Relaxed point defects in Te5Ca7Sb4Cd4 (R-3m)

Each is one defect in a periodic cell, named by the atoms that it adds and removes. Nearby atoms may have rearranged, and its site needn't be the most stable one. Unless it was free, the lattice is the bulk crystal's, which may come from another functional.

One Te vacancy (Ca49Cd28Sb28Te34), relaxed in r2SCAN+rVV10:
139
Lattice="-2.292 11.9094 0 13.7517 -15.8791 0 -4.5839 2.6465 -33.2769" pbc="T T T"
Ca 2.292 -3.97 -31.478
Ca 6.876 -3.97 -31.477
Ca 0 -0.001 -31.478
Ca 4.584 -0.001 -31.478
Ca -2.292 3.969 -31.477
Ca 2.292 3.969 -31.478
Ca -4.584 7.939 -31.478
Te 6.875 -6.617 -29.674
Te 4.584 -2.648 -29.674
Te -2.291 1.322 -29.674
Te 2.292 1.323 -29.675
Te -4.584 5.293 -29.674
Te 0 5.292 -29.674
Te -2.292 9.262 -29.675
Ca 6.875 -9.262 -27.88
Ca 4.584 -5.295 -27.88
Ca 2.292 -1.324 -27.881
Ca 6.876 -1.324 -27.882
Ca 0.002 2.647 -27.88
Ca -2.292 6.616 -27.881
Ca -4.584 10.586 -27.881
Sb 2.292 -3.971 -26.058
Sb 6.876 -3.97 -26.06
Sb 0.001 0 -26.058
Sb 4.584 0 -26.061
Sb -2.291 3.969 -26.06
Sb 2.292 3.969 -26.053
Sb -4.584 7.94 -26.058
Cd 9.169 -10.587 -25.009
Cd 6.878 -6.615 -25.006
Cd 4.585 -2.647 -25.009
Cd -2.291 1.322 -25.009
Cd 2.294 1.321 -25.006
Cd -0.001 5.292 -25.006
Cd -2.291 9.262 -25.008
Cd 9.165 -7.936 -23.082
Cd 2.29 -3.971 -23.082
Cd 6.873 -3.967 -23.085
Cd 0.002 0.001 -23.082
Cd 4.585 0.002 -23.085
Cd -2.293 3.968 -23.085
Cd 2.291 3.971 -23.077
Sb 9.17 -10.584 -22.032
Sb 6.875 -6.613 -22.027
Sb 4.581 -2.644 -22.032
Sb -2.292 1.321 -22.032
Sb 2.294 1.323 -22.027
Sb -0.002 5.292 -22.027
Sb -2.292 9.263 -22.03
Ca 6.88 -9.264 -20.213
Ca 4.583 -5.288 -20.213
Ca 9.17 -5.298 -20.208
Ca 2.287 -1.322 -20.208
Ca 6.876 -1.323 -20.218
Ca -0.003 2.645 -20.213
Ca -2.288 6.621 -20.208
Te 9.17 -7.955 -18.415
Te 2.305 -3.96 -18.415
Te 6.879 -3.954 -18.407
Te -0.015 0.008 -18.415
Te 4.596 -0.009 -18.406
Te -2.306 3.966 -18.407
Te 2.292 3.971 -18.428
Ca 9.167 -10.622 -16.596
Ca 6.88 -6.616 -16.632
Ca 4.618 -2.629 -16.595
Ca 9.137 -2.626 -16.595
Ca 2.29 1.322 -16.633
Ca -0.002 5.296 -16.632
Ca -2.291 9.264 -16.636
Te 4.592 -5.286 -14.839
Te 9.165 -5.283 -14.838
Te 2.303 -1.324 -14.839
Te -0.011 2.648 -14.838
Te 4.587 2.636 -14.839
Te -2.298 6.611 -14.839
Ca 9.164 -7.937 -13.051
Ca 6.88 -3.915 -13.091
Ca 4.63 -0.029 -13.091
Ca -2.341 3.947 -13.091
Ca 2.293 3.97 -13.051
Ca 0.001 7.937 -13.05
Ca 0.006 0.001 -13.05
Sb 9.164 -10.593 -11.256
Sb 6.874 -6.594 -11.259
Sb 4.594 -2.647 -11.256
Sb 9.165 -2.639 -11.258
Sb 2.314 1.314 -11.258
Sb -0.017 5.28 -11.259
Sb -2.292 9.262 -11.237
Cd 4.569 -5.299 -10.205
Cd 9.167 -5.285 -10.196
Cd 2.301 -1.326 -10.197
Cd 6.878 -1.323 -10.18
Cd 0.015 2.635 -10.206
Cd 4.588 2.664 -10.205
Cd -2.296 6.609 -10.196
Cd 9.164 -10.587 -8.272
Cd 6.874 -6.609 -8.282
Cd 4.584 -2.648 -8.273
Cd 9.167 -2.645 -8.274
Cd 2.297 1.319 -8.282
Cd -0.008 5.289 -8.282
Cd -2.294 9.262 -8.266
Sb 11.458 -9.265 -7.22
Sb 4.579 -5.296 -7.228
Sb 9.166 -5.291 -7.22
Sb 2.293 -1.324 -7.22
Sb 6.875 -1.324 -7.216
Sb 0.003 2.643 -7.228
Sb 4.583 2.651 -7.227
Ca 11.464 -11.911 -5.4
Ca 9.165 -7.94 -5.4
Ca 6.872 -3.975 -5.4
Ca 0 0.001 -5.401
Ca 4.581 0.003 -5.4
Ca 2.291 3.969 -5.405
Ca 0.001 7.937 -5.401
Te 9.168 -10.586 -3.608
Te 6.874 -6.617 -3.607
Te 11.459 -6.616 -3.609
Te 4.583 -2.646 -3.608
Te 9.167 -2.647 -3.608
Te 2.292 1.324 -3.607
Te 0.001 5.292 -3.607
Ca 11.459 -9.263 -1.805
Ca 4.584 -5.293 -1.804
Ca 9.168 -5.293 -1.805
Ca 2.292 -1.324 -1.805
Ca 6.876 -1.324 -1.805
Ca 0 2.646 -1.804
Ca 4.584 2.646 -1.804
Te 11.459 -11.91 -0.003
Te 9.168 -7.94 -0.003
Te 6.876 -3.97 -0.003
Te 0 -0.001 -0.003
Te 4.583 -0.001 -0.003
Te 2.292 3.969 -0.003
Te -0.001 7.939 -0.003
